Relaxed point defects in Sr2WO5 (Pnma)

Each is one defect in a periodic cell, named by the atoms that it adds and removes. Nearby atoms may have rearranged, and its site needn't be the most stable one. Unless it was free, the lattice is the bulk crystal's, which may come from another functional.

Na in place of one Sr atom (NaO80Sr31W16, charge -1), relaxed in r2SCAN:
128
Lattice="-7.2092 0 10.9453 -7.2092 0 -10.9453 -7.2092 -11.0963 0" pbc="T T T"
O -9.193 -4.167 -9.817
O -6.956 -1.638 -8.723
Na -14.473 -9.615 -8.265
Sr -10.713 -4.142 -7.888
O -10.542 -6.733 -7.737
O -8.615 -2.853 -6.75
O -8.226 -5.673 -6.676
O -12.834 -9.685 -6.58
O -8.212 -0.12 -6.603
Sr -5.928 -1.335 -6.452
Sr -13.221 -6.988 -6.409
W -9.509 -6.908 -6.195
W -9.494 -1.354 -6.176
O -11.025 -8.033 -5.48
O -10.633 -5.272 -5.498
O -11.024 -2.502 -5.486
O -17.828 -10.817 -5.427
W -12.152 -9.673 -4.776
W -12.152 -4.136 -4.782
Sr -8.493 -4.173 -4.57
Sr -15.687 -9.722 -4.52
O -8.853 -6.937 -4.348
O -13.054 -5.636 -4.251
O -13.426 -2.896 -4.3
O -6.218 -2.866 -4.308
O -8.853 -1.44 -4.333
O -13.402 -8.435 -4.228
O -5.836 -0.076 -4.231
O -11.049 -9.51 -3.262
O -18.34 -9.442 -3.209
O -11.102 -3.957 -3.246
Sr -10.945 -6.892 -3.086
Sr -10.934 -1.376 -3.072
Sr -3.73 -1.335 -3.07
Sr -14.55 -6.972 -2.37
Sr -7.329 -6.985 -2.391
Sr -7.333 -1.48 -2.38
O -7.521 -4.388 -2.263
O -14.691 -9.999 -2.223
O -14.68 -4.385 -2.24
O -16.604 -8.247 -1.28
O -9.426 -2.69 -1.262
O -17.057 -10.965 -1.17
O -9.477 -8.27 -1.228
O -16.983 -5.453 -1.195
O -9.789 -10.993 -1.109
O -12.442 -6.891 -1.143
O -5.246 -6.766 -1.14
O -9.834 -5.43 -1.142
O -12.43 -1.445 -1.128
O -5.25 -1.264 -1.139
Sr -12.099 -9.727 -0.954
Sr -19.381 -9.753 -0.934
Sr -12.124 -4.16 -0.918
Sr -4.849 -4.181 -0.901
W -15.748 -9.77 -0.701
W -8.527 -9.737 -0.669
W -15.731 -4.19 -0.708
W -8.538 -4.212 -0.708
O -7.013 -8.449 -0.133
O -6.977 -2.989 -0.059
O -14.202 -8.566 -0.034
O -14.578 -5.782 0.029
O -7.425 -5.723 0.039
O -14.278 -3.012 -0.012
O -14.522 -0.236 -0.034
O -7.446 -0.237 0.069
W -13.062 -6.998 0.699
W -5.883 -6.995 0.705
W -13.092 -1.398 0.727
W -5.867 -1.427 0.705
Sr -16.7 -6.951 0.911
Sr -9.59 -1.405 0.907
Sr -9.465 -6.966 0.956
Sr -2.201 -1.395 0.986
O -16.396 -9.617 1.13
O -18.994 -8.199 1.097
O -11.759 -8.214 1.139
O -9.183 -4.035 1.132
O -4.547 -2.62 1.141
O -19.287 -11.071 1.222
O -9.038 -9.664 1.169
O -11.872 -2.702 1.203
O -12.223 -10.992 1.258
O -12.17 -5.494 1.261
O -5.005 -5.468 1.273
O -14.108 -7.204 2.235
O -6.95 -7.157 2.21
O -6.893 -1.655 2.246
Sr -14.313 -9.781 2.394
Sr -14.285 -4.226 2.367
Sr -7.097 -4.225 2.377
Sr -17.998 -9.65 3.023
Sr -10.653 -9.657 3.072
Sr -10.699 -4.12 3.07
O -10.531 -6.729 3.23
O -10.54 -1.168 3.227
O -3.329 -1.109 3.241
O -15.808 -8.408 4.233
O -8.583 -2.835 4.245
O -12.761 -9.717 4.338
O -8.566 -8.371 4.293
O -8.24 -5.638 4.286
O -5.593 -4.172 4.329
O -12.798 -4.145 4.33
O -8.207 -0.111 4.293
Sr -13.156 -6.952 4.547
Sr -5.939 -1.395 4.547
W -9.508 -6.885 4.784
W -9.497 -1.335 4.761
O -17.857 -10.816 5.429
O -11.004 -8.036 5.49
O -10.651 -5.27 5.462
O -11.004 -2.494 5.475
W -12.143 -9.676 6.188
W -12.159 -4.106 6.169
Sr -15.737 -9.706 6.422
Sr -8.512 -4.159 6.41
O -13.44 -8.442 6.629
O -8.843 -6.887 6.622
O -8.855 -1.357 6.611
O -13.073 -5.605 6.694
O -5.832 -0.079 6.732
O -11.111 -3.934 7.707
Sr -10.934 -6.874 7.885
Sr -7.325 -1.426 8.555
O -14.704 -9.937 8.714
O -9.463 -2.71 9.696

Na in place of one Sr atom (NaO80Sr31W16, charge +1), loosely relaxed in r2SCAN:
128
Lattice="-7.2092 0 10.9453 -7.2092 0 -10.9453 -7.2092 -11.0963 0" pbc="T T T"
O -11.855 -8.236 -9.774
O -9.189 -4.145 -9.838
O -6.974 -1.584 -8.741
Sr -14.312 -9.805 -8.516
Sr -10.691 -4.131 -7.84
O -10.536 -6.727 -7.687
O -8.508 -2.885 -6.673
O -8.323 -0.106 -6.691
O -12.768 -9.838 -6.623
O -8.203 -5.678 -6.587
O -12.773 -4.345 -6.598
Sr -5.858 -1.356 -6.454
Sr -13.211 -6.98 -6.418
W -9.487 -6.895 -6.151
W -9.494 -1.425 -6.195
O -11.041 -8.114 -5.466
O -10.972 -2.646 -5.491
O -10.565 -5.357 -5.37
W -12.17 -9.665 -4.742
W -12.135 -4.191 -4.746
Sr -15.812 -9.722 -4.597
Sr -8.417 -4.16 -4.501
O -13.51 -8.474 -4.407
O -13.42 -2.941 -4.37
O -6.215 -2.828 -4.385
O -8.797 -7.108 -4.334
O -8.883 -1.38 -4.348
O -13.004 -5.707 -4.202
O -5.826 -0.115 -4.248
O -18.16 -9.779 -3.262
O -11.157 -3.943 -3.183
O -11.284 -9.482 -3.135
Sr -10.901 -7 -3.06
Sr -10.931 -1.372 -3.057
Sr -3.55 -1.036 -2.929
Sr -14.484 -7.008 -2.466
Sr -7.263 -1.28 -2.493
Sr -7.341 -6.894 -2.352
O -8.602 -10.574 -2.285
O -14.755 -9.739 -2.31
O -14.732 -4.346 -2.317
O -7.31 -3.869 -1.978
O -9.565 -5.468 -1.419
O -16.86 -8.345 -1.19
O -9.413 -8.215 -1.238
O -16.992 -5.487 -1.204
O -5.242 -1.651 -1.178
O -9.588 -0.024 -1.192
O -12.415 -6.849 -1.097
O -9.668 -2.774 -1.108
O -12.469 -1.215 -1.133
Sr -4.805 -4.134 -0.973
Sr -19.087 -9.715 -0.902
Na -12.29 -9.538 -0.941
Sr -12.121 -4.203 -0.904
W -15.734 -4.237 -0.756
W -15.712 -9.701 -0.732
W -8.586 -4.159 -0.667
O -10.393 -10.98 -0.614
W -8.599 -9.732 -0.613
O -7.003 -8.725 -0.435
O -14.262 -11.063 -0.06
O -14.232 -2.93 -0.089
O -14.439 -8.32 -0.031
O -14.519 -5.629 -0.018
O -7.246 -5.628 -0.018
O -0.29 -0.183 0.027
O -7.335 -2.522 0.527
W -5.817 -1.363 0.593
O -4.1 -0.012 0.57
W -13.083 -6.971 0.707
W -5.808 -6.921 0.67
W -13.105 -1.425 0.686
Sr -16.662 -6.924 0.938
Sr -9.596 -6.946 0.97
Sr -2.174 -1.578 0.99
Sr -9.615 -1.317 0.963
O -16.393 -9.812 1.121
O -9.21 -4.315 1.122
O -19.435 -11.01 1.242
O -9.171 -9.481 1.174
O -12.033 -8.343 1.243
O -12.067 -5.535 1.247
O -4.84 -2.786 1.245
O -11.839 -2.651 1.177
O -4.889 -5.525 1.313
O -7.037 -7.248 2.028
O -14.19 -6.954 2.228
O -5.828 -0.496 2.245
Sr -14.356 -9.555 2.446
Sr -14.289 -4.257 2.4
Sr -7.073 -4.267 2.396
Sr -10.894 -9.916 2.932
Sr -17.913 -9.622 3.107
Sr -10.685 -4.174 3.122
O -3.295 -1.384 3.188
O -10.636 -6.876 3.275
O -10.603 -1.069 3.26
O -8.535 -2.767 3.977
O -15.835 -8.411 4.193
O -8.476 -8.362 4.23
O -8.347 -5.632 4.175
O -8.171 -0.122 4.244
O -12.806 -4.263 4.326
O -12.879 -9.487 4.481
Sr -13.051 -6.874 4.606
Sr -5.859 -1.37 4.571
W -9.467 -1.332 4.722
W -9.51 -6.952 4.754
O -10.961 -2.659 5.306
O -10.843 -11.004 5.352
O -10.741 -5.438 5.501
O -17.755 -10.881 5.586
O -10.872 -8.199 5.589
W -12.133 -9.701 6.24
W -12.148 -4.067 6.17
Sr -15.573 -9.716 6.337
Sr -8.575 -4.164 6.313
O -8.838 -1.615 6.5
O -8.807 -6.88 6.576
O -5.996 -0.027 6.746
O -13.149 -5.516 6.8
O -13.235 -8.422 7
O -11.061 -3.904 7.66
Sr -10.943 -6.884 7.82
Sr -7.307 -1.587 8.495
O -9.446 -2.713 9.7
O -12.415 -6.891 9.817

Na in place of one Sr atom (NaO80Sr31W16, atomic moments summing to 0.8 μB), loosely relaxed in r2SCAN:
128
Lattice="-7.2092 0 10.9453 -7.2092 0 -10.9453 -7.2092 -11.0963 0" pbc="T T T"
O -12.056 -8.343 -9.764
O -6.215 -0.561 -8.679
Na -14.474 -9.652 -8.221
Sr -10.706 -4.261 -7.854
O -10.516 -7.215 -7.722
O -8.19 -2.643 -6.813
O -15.756 -11.056 -6.74
O -8.628 -5.476 -6.748
O -15.428 -8.214 -6.558
O -12.805 -9.528 -6.533
Sr -13.157 -6.991 -6.412
Sr -5.937 -1.39 -6.376
W -9.481 -7.019 -6.189
W -9.472 -1.461 -6.222
O -11.058 -5.771 -5.536
O -10.58 -3.009 -5.487
O -3.828 -0.201 -5.543
O -10.592 -8.511 -5.421
W -12.154 -9.737 -4.759
W -12.142 -4.232 -4.778
Sr -8.473 -4.2 -4.582
Sr -15.75 -9.781 -4.542
O -8.788 -1.397 -4.392
O -13.409 -10.974 -4.264
O -8.846 -6.801 -4.345
O -13.452 -5.399 -4.27
O -12.99 -2.682 -4.236
O -5.842 -2.71 -4.184
O -13.001 -8.222 -4.148
O -11.032 -9.93 -3.261
O -11.057 -4.392 -3.268
O -18.38 -10.059 -3.204
Sr -10.907 -7.016 -3.083
Sr -10.884 -1.508 -3.098
Sr -3.727 -1.44 -3.089
Sr -14.515 -6.956 -2.42
Sr -7.33 -6.925 -2.405
Sr -7.322 -1.38 -2.4
O -14.695 -9.495 -2.239
O -7.508 -4.002 -2.244
O -14.664 -3.746 -2.114
O -16.57 -5.678 -1.345
O -9.412 -0.106 -1.278
O -17.053 -8.468 -1.234
O -9.538 -5.623 -1.197
O -9.775 -2.874 -1.19
O -2.312 -0.082 -1.222
O -9.787 -8.448 -1.118
O -12.445 -6.966 -1.141
O -5.217 -6.824 -1.126
O -12.443 -1.633 -1.137
O -5.214 -1.339 -1.135
Sr -12.113 -9.728 -0.98
Sr -19.441 -9.615 -0.987
Sr -12.002 -4.246 -0.921
Sr -4.984 -4.168 -0.935
W -15.774 -9.684 -0.724
W -8.546 -9.731 -0.679
W -15.763 -4.203 -0.687
W -8.554 -4.166 -0.707
O -7.289 -8.114 -0.076
O -14.258 -10.851 -0.002
O -14.63 -8.053 -0.006
O -14.197 -5.258 -0.008
O -7.123 -5.333 0.018
O -7.331 -2.549 -0.034
O -14.74 -2.445 0.375
W -13.165 -1.43 0.596
W -13.075 -6.943 0.7
W -5.909 -6.941 0.729
W -5.915 -1.326 0.699
Sr -16.87 -6.999 0.886
Sr -9.431 -1.405 0.933
Sr -2.577 -1.447 0.868
O -11.688 -0.144 0.91
Sr -9.444 -6.983 0.983
O -16.405 -9.725 1.111
O -16.434 -4.342 1.116
O -9.194 -4.092 1.142
O -9.023 -9.764 1.156
O -12.171 -8.436 1.211
O -11.795 -5.712 1.187
O -4.728 -5.608 1.239
O -4.929 -2.791 1.22
O -4.663 -0.066 1.205
O -12.309 -2.894 1.289
O -14.105 -6.767 2.247
O -6.984 -6.767 2.227
O -6.97 -1.192 2.228
Sr -14.319 -9.647 2.41
Sr -14.334 -4.252 2.408
Sr -7.078 -4.14 2.386
Sr -18.087 -9.849 2.976
Sr -10.626 -9.784 3.081
Sr -10.727 -4.193 3.071
O -10.539 -1.609 3.191
O -3.37 -1.591 3.23
O -10.533 -7.219 3.266
O -15.834 -10.998 4.174
O -8.579 -5.469 4.197
O -12.728 -9.634 4.317
O -5.589 -4.074 4.339
O -8.219 -2.646 4.299
O -15.36 -8.196 4.352
O -12.82 -4.113 4.37
Sr -5.864 -1.421 4.506
Sr -13.07 -6.982 4.552
W -9.498 -1.412 4.727
W -9.473 -6.958 4.786
O -10.998 -5.749 5.428
O -3.742 -0.209 5.443
O -10.651 -2.977 5.468
O -10.623 -8.527 5.596
W -12.137 -9.765 6.174
W -12.134 -4.197 6.186
Sr -15.747 -9.742 6.392
Sr -8.519 -4.146 6.432
O -13.462 -10.988 6.532
O -8.849 -6.806 6.618
O -8.873 -1.313 6.58
O -13.364 -5.46 6.685
O -13.041 -8.275 6.764
O -11.046 -4.353 7.7
Sr -10.948 -6.949 7.843
Sr -7.286 -1.255 8.445
O -14.743 -9.527 8.679
O -9.843 -2.957 9.826
O -14.22 -11.006 10.729

Na in place of one Sr atom (NaO80Sr31W16, charge +3), loosely relaxed in r2SCAN:
128
Lattice="-7.2092 0 10.9453 -7.2092 0 -10.9453 -7.2092 -11.0963 0" pbc="T T T"
O -9.179 -3.967 -9.803
O -7.111 -1.405 -8.869
Sr -14.341 -9.862 -8.385
Sr -10.674 -4.095 -7.808
O -10.694 -7.163 -7.577
O -8.577 -5.508 -6.904
O -8.331 -2.739 -6.67
O -8.236 -0.051 -6.554
O -12.734 -9.671 -6.495
Sr -13.081 -6.919 -6.429
Sr -5.993 -1.484 -6.409
W -9.476 -6.921 -6.187
W -9.438 -1.385 -6.132
O -10.938 -5.581 -5.548
O -10.747 -2.775 -5.483
O -18.01 -11.034 -5.425
O -10.599 -8.418 -5.221
O -10.565 -10.974 -5.124
W -12.03 -9.746 -4.793
W -12.143 -4.192 -4.757
Sr -15.895 -9.705 -4.508
Sr -8.557 -4.117 -4.533
O -16.002 -7.055 -4.39
O -8.79 -6.687 -4.413
O -13.316 -5.513 -4.306
O -6.166 -2.915 -4.294
O -8.844 -1.364 -4.28
O -13.138 -2.76 -4.169
O -5.799 -0.065 -4.187
O -12.949 -8.336 -4.072
O -11.028 -4.209 -3.266
O -18.254 -9.633 -3.216
Sr -3.745 -1.602 -3.179
Sr -10.971 -1.376 -3.084
Sr -10.868 -6.937 -3.012
O -11.193 -9.547 -2.7
O -8.945 -10.492 -2.382
Sr -14.466 -6.98 -2.428
Sr -7.293 -6.74 -2.416
Sr -7.285 -1.339 -2.392
O -14.713 -9.772 -2.335
O -14.833 -4.304 -2.304
O -7.462 -4.213 -2.191
O -10.41 -10.523 -2.018
O -9.229 -8.159 -1.384
O -16.793 -11.08 -1.173
O -16.72 -8.288 -1.211
O -9.674 -5.482 -1.176
O -9.66 -2.751 -1.183
O -5.205 -6.789 -1.099
O -12.441 -6.694 -1.106
O -17.076 -5.436 -1.075
O -5.188 -1.569 -1.128
O -12.474 -1.123 -1.113
Sr -11.986 -4.173 -0.904
Sr -4.914 -4.122 -0.898
Sr -18.922 -9.708 -0.832
W -15.637 -9.705 -0.749
Na -12.409 -9.661 -0.719
W -15.788 -4.219 -0.712
W -8.555 -4.107 -0.679
W -8.395 -9.579 -0.592
O -6.839 -8.73 -0.407
O -0.469 -0.193 -0.331
O -14.289 -8.382 -0.051
O -14.153 -2.908 -0.098
O -14.608 -5.618 0.022
O -7.129 -0.031 -0.044
O -7.271 -5.71 0.072
O -7.214 -2.836 0.066
W -13.028 -6.942 0.694
W -5.773 -6.867 0.722
W -13.082 -1.436 0.664
W -5.752 -1.322 0.688
O -9.166 -9.517 1.047
Sr -16.599 -6.978 1
Sr -9.52 -6.809 0.972
Sr -2.324 -1.484 0.98
Sr -9.319 -1.369 1.014
O -11.845 -11.065 1.134
O -16.351 -9.737 1.122
O -18.94 -8.157 1.083
O -11.849 -8.219 1.182
O -9.205 -4.208 1.155
O -19.589 -10.914 1.255
O -12.126 -5.441 1.268
O -4.724 -2.731 1.263
O -11.807 -2.557 1.255
O -4.919 -5.477 1.477
O -6.95 -7.428 2.044
O -14.146 -7.012 2.196
O -6.836 -1.334 2.228
Sr -14.303 -4.235 2.346
Sr -14.263 -9.724 2.381
Sr -7.048 -4.028 2.357
Sr -17.92 -9.669 2.953
Sr -10.732 -9.67 3.131
Sr -10.734 -4.19 3.079
O -10.607 -6.842 3.261
O -3.282 -1.252 3.277
O -10.743 -1.051 3.37
O -8.679 -2.848 3.96
O -8.609 -8.457 4.195
O -15.524 -8.238 4.229
O -8.2 -5.741 4.156
O -8.339 -0.111 4.212
O -12.833 -4.343 4.34
O -12.849 -9.719 4.409
O -5.636 -3.992 4.375
Sr -13.127 -6.974 4.531
Sr -5.794 -1.342 4.585
W -9.474 -6.922 4.738
W -9.515 -1.422 4.721
O -11.029 -2.661 5.387
O -10.996 -8.189 5.517
O -10.588 -5.397 5.467
Sr -15.545 -9.734 6.196
W -12.159 -4.186 6.157
W -12.173 -9.661 6.257
Sr -8.386 -4.221 6.254
O -8.793 -1.704 6.463
O -13.057 -5.683 6.701
O -13.257 -11.071 6.791
O -13.404 -8.422 6.842
O -11.101 -4.102 7.698
Sr -10.895 -6.839 7.88
Sr -7.347 -1.624 8.497
O -9.468 -2.648 9.725

Na in place of one Sr atom (NaO80Sr31W16, charge +2, atomic moments summing to 0.8 μB), loosely relaxed in r2SCAN:
128
Lattice="-7.2092 0 10.9453 -7.2092 0 -10.9453 -7.2092 -11.0963 0" pbc="T T T"
O -11.813 -8.18 -9.806
O -6.941 -1.587 -8.72
Sr -14.31 -9.821 -8.479
Sr -10.704 -4.141 -7.834
O -10.542 -6.728 -7.685
O -8.55 -2.873 -6.731
O -12.767 -9.823 -6.612
O -8.215 -5.661 -6.596
O -12.789 -4.38 -6.6
O -8.297 -0.107 -6.647
Sr -13.198 -6.988 -6.401
Sr -5.868 -1.36 -6.436
W -9.485 -6.89 -6.154
W -9.506 -1.409 -6.196
O -10.997 -2.654 -5.553
O -11.017 -8.14 -5.467
O -10.582 -5.372 -5.363
W -12.153 -4.176 -4.755
W -12.169 -9.674 -4.741
Sr -15.79 -9.713 -4.57
Sr -8.448 -4.14 -4.52
O -13.472 -8.458 -4.363
O -16.022 -6.907 -4.374
O -6.201 -2.833 -4.359
O -8.893 -1.446 -4.351
O -8.797 -7.091 -4.336
O -13.02 -5.684 -4.184
O -5.861 -0.1 -4.24
O -18.174 -9.733 -3.238
O -11.234 -9.528 -3.157
O -11.16 -3.898 -3.207
Sr -10.912 -7.017 -3.074
Sr -10.946 -1.355 -3.064
Sr -3.605 -1.118 -3.001
Sr -14.507 -6.963 -2.458
Sr -7.307 -1.313 -2.49
Sr -7.318 -6.843 -2.382
O -8.593 -10.583 -2.251
O -14.72 -9.744 -2.284
O -14.73 -4.284 -2.315
O -7.274 -3.948 -1.935
O -9.63 -5.464 -1.445
O -16.845 -8.332 -1.207
O -9.378 -8.212 -1.249
O -16.948 -5.491 -1.222
O -5.293 -1.62 -1.178
O -9.587 -0.012 -1.207
Na -12.5 -9.52 -1.136
O -12.42 -6.896 -1.111
O -5.204 -6.781 -1.118
O -9.585 -2.754 -1.138
O -12.47 -1.214 -1.12
Sr -4.726 -4.101 -0.98
Sr -19.03 -9.719 -0.874
Sr -12.143 -4.215 -0.93
W -15.717 -9.691 -0.728
W -15.717 -4.228 -0.746
W -8.607 -4.209 -0.679
O -10.528 -10.906 -0.609
W -8.485 -9.687 -0.626
O -6.911 -8.725 -0.503
O -14.241 -2.918 -0.058
O -14.288 -11.083 -0.041
O -14.442 -8.325 -0.024
O -7.345 -5.718 0.018
O -14.48 -5.62 -0.04
O -0.3 -0.19 0.045
O -11.245 -11.043 0.506
O -7.31 -2.595 0.611
W -5.884 -1.414 0.603
W -13.061 -7.003 0.7
W -5.792 -6.875 0.68
W -13.084 -1.434 0.695
Sr -9.623 -6.956 0.957
Sr -16.632 -6.924 0.954
Sr -9.615 -1.33 0.953
O -16.402 -9.807 1.11
O -9.126 -9.47 1.135
O -9.247 -4.306 1.104
O -16.377 -4.185 1.122
Sr -2.086 -1.634 1.087
O -12.032 -8.396 1.226
O -12.027 -5.572 1.218
O -11.825 -2.667 1.162
O -4.675 -2.683 1.174
O -19.436 -11.005 1.25
O -4.94 -5.439 1.323
O -6.985 -7.281 2.05
O -14.167 -6.955 2.218
O -5.854 -0.527 2.225
Sr -14.349 -9.57 2.449
Sr -14.276 -4.282 2.411
Sr -7.136 -4.339 2.456
Sr -10.803 -9.782 3.044
Sr -17.902 -9.62 3.105
Sr -10.695 -4.178 3.119
O -3.291 -1.258 3.186
O -10.611 -1.097 3.244
O -10.659 -6.916 3.273
O -8.53 -2.774 3.974
O -15.811 -8.395 4.193
O -8.521 -8.391 4.225
O -8.369 -5.65 4.171
O -8.202 -0.109 4.225
O -12.807 -4.27 4.34
O -12.87 -9.542 4.49
Sr -13.101 -6.901 4.627
Sr -5.876 -1.331 4.568
W -9.474 -1.339 4.707
W -9.534 -6.961 4.758
O -10.957 -2.67 5.315
O -10.819 -11.004 5.421
O -10.743 -5.453 5.497
O -17.786 -10.919 5.566
O -10.896 -8.207 5.578
W -12.149 -4.076 6.173
W -12.151 -9.697 6.269
Sr -8.572 -4.159 6.3
Sr -15.627 -9.713 6.362
O -6.225 -2.926 6.55
O -8.835 -1.596 6.49
O -13.141 -5.524 6.799
O -5.989 -0.032 6.783
O -13.266 -8.413 6.986
O -11.037 -3.908 7.649
Sr -10.947 -6.891 7.828
Sr -7.31 -1.582 8.493
O -9.47 -2.701 9.76

One interstitial Ag atom (AgO80Sr32W16, charge +1), relaxed in r2SCAN:
129
Lattice="-7.2092 0 10.9453 -7.2092 0 -10.9453 -7.2092 -11.0963 0" pbc="T T T"
O -9.195 -4.154 -9.851
O -12.055 -8.365 -9.787
O -7.143 -1.36 -8.716
Sr -14.327 -9.603 -8.523
Sr -10.707 -4.137 -7.869
O -10.479 -7.204 -7.718
O -15.657 -11.055 -6.695
O -8.555 -5.463 -6.719
O -12.784 -9.632 -6.595
O -12.811 -4.193 -6.566
O -8.298 -2.721 -6.629
O -15.365 -8.208 -6.518
Sr -13.082 -6.97 -6.367
Sr -6.065 -1.359 -6.383
W -9.473 -6.947 -6.17
W -9.479 -1.385 -6.208
O -10.963 -5.752 -5.513
O -10.746 -2.91 -5.501
O -10.636 -8.538 -5.441
W -12.143 -9.732 -4.773
W -12.143 -4.2 -4.749
Sr -15.774 -9.75 -4.489
Sr -8.553 -4.141 -4.49
O -8.854 -1.382 -4.358
O -13.426 -10.956 -4.293
O -8.84 -6.872 -4.322
O -5.818 -2.66 -4.252
O -13.342 -5.48 -4.238
O -12.996 -8.249 -4.144
O -13.074 -2.743 -4.128
O -11.029 -10.044 -3.318
O -11.017 -4.371 -3.276
O -18.299 -9.945 -3.23
Sr -10.931 -6.917 -3.092
Sr -3.727 -1.489 -3.085
Sr -10.954 -1.388 -3.134
Sr -14.564 -6.857 -2.423
Sr -7.323 -6.881 -2.384
Sr -7.33 -1.342 -2.406
O -14.708 -4.045 -2.262
O -14.646 -9.418 -2.214
O -7.382 -3.876 -2.103
O -9.352 -0.065 -1.432
O -9.798 -8.426 -1.272
O -16.714 -5.645 -1.258
O -9.389 -5.631 -1.287
O -9.839 -2.962 -1.276
O -2.196 -0.082 -1.342
O -17.053 -8.47 -1.187
O -5.277 -1.654 -1.199
Sr -12.179 -9.577 -1.105
O -12.489 -6.964 -1.142
Sr -19.453 -9.665 -0.999
Sr -12.207 -4.137 -0.976
O -12.339 -1.291 -1.043
Sr -4.927 -4.166 -0.924
W -15.782 -4.163 -0.751
W -15.757 -9.659 -0.73
W -8.579 -9.682 -0.747
W -8.552 -4.125 -0.67
O -14.133 -10.896 -0.088
O -14.552 -2.578 -0.12
O -7.126 -10.936 0.011
O -7.331 -8.119 -0.024
O -14.278 -5.353 0.003
O -7.038 -5.348 0.036
O -14.692 -8.115 0.089
O -7.535 -2.421 0.219
Sr -10.14 -1.341 0.502
W -5.751 -1.226 0.605
O -4.272 -0.153 0.628
W -13.108 -6.881 0.707
W -5.874 -6.921 0.691
W -13.255 -1.342 0.753
Sr -9.55 -6.962 0.92
Sr -16.869 -6.934 0.889
Sr -2.223 -1.428 0.866
O -16.413 -9.966 1.058
O -9.173 -9.673 1.085
O -9.206 -4.294 1.114
O -12.228 -8.426 1.174
O -11.829 -5.666 1.17
O -12.218 -2.81 1.225
O -4.683 -5.627 1.261
O -5.104 -2.806 1.298
O -12.103 -0.059 1.412
O -6.91 -6.897 2.263
O -14.106 -6.734 2.274
Ag -8.041 -1.56 2.29
Sr -14.398 -9.437 2.45
Sr -7.06 -4.364 2.399
Sr -14.336 -4.146 2.423
O -6.079 -0.505 2.386
Sr -10.932 -9.962 2.843
Sr -17.905 -9.806 3.082
Sr -10.703 -4.145 3.058
O -10.257 -1.62 3.065
O -10.502 -7.345 3.23
O -3.264 -1.524 3.16
O -8.649 -5.486 4.124
O -15.799 -10.958 4.269
O -12.801 -4.006 4.324
O -12.747 -9.444 4.398
O -15.39 -8.184 4.383
O -8.097 -2.604 4.404
Sr -13.153 -6.911 4.591
Sr -5.81 -1.427 4.627
W -9.489 -7.012 4.743
W -9.5 -1.393 4.814
O -11.048 -0.277 5.322
O -11.052 -5.714 5.358
O -10.591 -2.946 5.423
O -3.727 -0.124 5.384
O -10.604 -8.435 5.649
W -12.158 -4.185 6.145
W -12.142 -9.669 6.191
Sr -8.488 -4.196 6.337
Sr -15.712 -9.691 6.448
O -13.367 -10.975 6.617
O -8.846 -6.73 6.587
O -8.846 -1.265 6.621
O -13.435 -5.382 6.659
O -13.051 -8.213 6.824
O -11.056 -4.317 7.642
Sr -10.926 -6.926 7.834
Sr -7.284 -1.34 8.521
O -14.626 -9.525 8.74
O -9.791 -2.896 9.719
O -12.413 -6.9 9.812
